Relaxed surfaces of SBe4P2 (I-4m2)

Miller indices refer to the conventional cell with roughly a = 3.5 Å, c = 14.9 Å. A slab's termination, or an adsorbate's site, needn't be the most stable one. Unless it was free, the lattice is the bulk crystal's, which may come from another functional.

A (101) slab (16 Be, 8 P and 4 S atoms), relaxed in r2SCAN+rVV10 with the first 10 atoms held:
28
Lattice="3.5267 0 0 -1.7633 7.7587 0 0 0 26.7844" pbc="T T F"
Be 1.763 5.419 10.848
P 1.763 1.219 11.678
Be 0 2.477 11.972
S 1.763 6.156 12.83
Be 0 7.293 13.096
Be 1.763 2.076 13.689
P 0 3.333 13.982
Be 1.763 4.618 14.282
P 1.763 0.418 15.113
Be 0 1.675 15.406
P 0 4.904 6.888
Be 1.763 3.684 7.047
Be 1.763 5.809 7.749
P 1.763 2.002 8.204
Be 0 3.234 8.573
S 1.763 6.965 9.404
Be 1.763 0.367 9.62
Be 1.763 2.879 10.208
P 0 4.148 10.554
S 1.763 5.363 16.26
Be 0 6.514 16.572
Be 1.763 1.257 17.103
P 0 2.527 17.446
Be 1.763 3.825 17.73
Be 0 0.758 18.597
P 0 7.445 18.644
Be 0 5.491 19.425
S 1.763 4.505 19.689

A (116) slab (24 Be, 12 P and 6 S atoms), relaxed in r2SCAN+rVV10:
42
Lattice="4.9875 0 0 0 10.6328 0 0 0 22.629" pbc="T T F"
P 0.031 7.076 6.716
P 4.874 3.596 6.773
S 0.046 10.561 6.828
Be 1.044 5.359 7.085
Be 3.826 5.414 7.161
Be 4.122 1.659 7.254
Be 4.07 8.844 7.32
Be 1.255 10.553 8.52
P 2.442 1.776 8.582
Be 1.191 3.559 8.618
Be 3.689 3.589 8.631
Be 1.135 7.179 8.632
P 2.409 5.37 8.707
S 2.482 8.843 8.652
P 4.964 0.012 10.394
Be 1.248 1.795 10.44
Be 3.699 1.801 10.424
P 4.952 3.584 10.432
S 4.95 7.13 10.427
Be 3.696 8.827 10.389
Be 3.722 5.418 10.524
Be 1.228 7.075 12.105
Be 1.205 0.059 12.205
Be 3.742 0.065 12.189
P 2.47 1.848 12.235
Be 1.202 3.666 12.24
S 2.456 5.363 12.202
P 2.459 8.909 12.197
P 4.903 7.122 13.922
P 4.935 0.083 14.047
S 4.975 3.65 13.977
Be 3.628 5.314 13.997
Be 1.196 8.904 13.998
Be 3.685 8.934 14.011
Be 3.749 1.94 14.109
Be 1.576 3.648 15.309
Be 1.628 0.201 15.375
Be 1.332 7.078 15.468
Be 3.538 7.134 15.544
S 2.54 1.932 15.801
P 2.525 5.416 15.913
P 2.38 8.897 15.856

A (101) slab (16 Be, 8 P and 4 S atoms), relaxed in r2SCAN+rVV10 with the first 10 atoms held:
28
Lattice="3.5267 0 0 -1.7633 7.7587 0 0 0 26.519" pbc="T T F"
Be 1.763 2.877 11.113
P 0 4.135 11.406
Be 1.763 5.419 11.706
P 1.763 1.219 12.537
Be 0 2.477 12.83
S 1.763 6.156 13.689
Be 0 7.293 13.954
Be 1.763 2.076 14.547
P 0 3.333 14.841
Be 1.763 4.618 15.141
S 1.763 7.72 6.777
Be 1.763 0.701 7.439
P 0 4.885 7.788
Be 1.763 3.842 7.922
Be 1.763 6.212 8.206
P 1.763 2.059 9.085
Be 0 3.308 9.375
S 1.763 6.944 10.24
Be 1.763 0.316 10.534
P 1.763 0.429 15.976
Be 0 1.672 16.28
S 1.763 5.355 17.087
Be 0 6.469 17.515
Be 1.763 1.081 18.042
Be 1.763 3.595 18.075
P 0 2.527 18.475
Be 0 0.611 19.453
P 0 7.293 19.476

A (105) slab (20 Be, 10 P and 5 S atoms), relaxed in r2SCAN+rVV10 with the first 12 atoms held:
35
Lattice="3.5267 0 0 -1.7633 11.6113 0 0 0 24.5407" pbc="T T F"
P 0 3.298 10.669
Be 0 1.119 10.836
S 1.763 6.256 11.41
Be 1.763 4.157 11.67
Be 0 11.392 11.983
P 0 9.213 12.151
Be 0 7.015 12.296
P 0 0.621 12.964
Be 1.763 10.053 13.131
S 1.763 3.578 13.705
Be 1.763 1.479 13.965
Be 0 8.714 14.278
S 0 0.06 6.68
Be 1.763 1.103 6.887
P 1.763 3.104 7.492
Be 1.763 5.177 7.601
P 0 6.103 8.222
Be 0 3.859 8.5
Be 1.763 11.033 8.591
S 1.763 8.997 9.132
Be 1.763 6.79 9.346
Be 1.763 2.589 9.565
P 1.763 0.276 9.821
Be 0 9.621 10.056
P 0 6.586 14.458
Be 0 4.373 14.67
P 1.763 9.546 15.366
Be 1.763 7.289 15.548
Be 0 10.579 15.775
S 1.763 0.962 16.06
Be 0 1.959 16.465
P 0 3.923 16.846
Be 0 6.31 16.842
Be 1.763 4.898 17.356
P 1.763 6.959 17.69

A (102) slab (28 Be, 14 P and 7 S atoms), relaxed in r2SCAN+rVV10 with the first 18 atoms held:
49
Lattice="3.5267 0 0 0 16.6765 0 0 0 24.825" pbc="T T F"
Be 1.763 16.243 10.51
P 1.763 12.186 10.562
P 0 9.1 11.067
Be 0 13.381 11.12
Be 1.763 1.932 11.614
S 1.763 6.101 11.614
Be 1.763 10.27 11.614
Be 0 7.159 12.107
P 0 3.102 12.16
P 1.763 0.016 12.665
Be 1.763 4.297 12.718
Be 0 1.186 13.211
Be 0 9.524 13.211
S 0 13.693 13.211
Be 1.763 14.751 13.705
P 1.763 10.694 13.757
P 0 7.608 14.263
Be 0 11.889 14.315
S 0 16.631 6.798
Be 0 12.515 7.079
P 1.763 13.631 7.22
Be 1.763 0.504 7.587
P 0 10.581 7.827
Be 0 14.801 7.823
S 1.763 7.54 8.327
Be 1.763 11.727 8.405
Be 0 8.555 8.548
Be 1.763 3.571 8.706
P 0 4.588 8.823
P 1.763 1.547 9.486
Be 1.763 5.881 9.456
Be 0 10.987 9.917
Be 0 2.711 9.975
S 0 15.201 10.053
Be 1.763 0.36 14.722
S 1.763 4.633 14.788
Be 1.763 8.769 14.806
Be 1.763 2.741 15.391
Be 0 5.645 15.421
P 0 1.594 15.588
P 1.763 15.259 16.017
Be 0 16.291 16.231
Be 1.763 13.221 16.326
Be 0 7.79 16.384
S 0 12.219 16.495
Be 0 10.207 16.921
P 1.763 9.153 17.199
P 0 6.021 17.528
Be 1.763 7.078 17.73
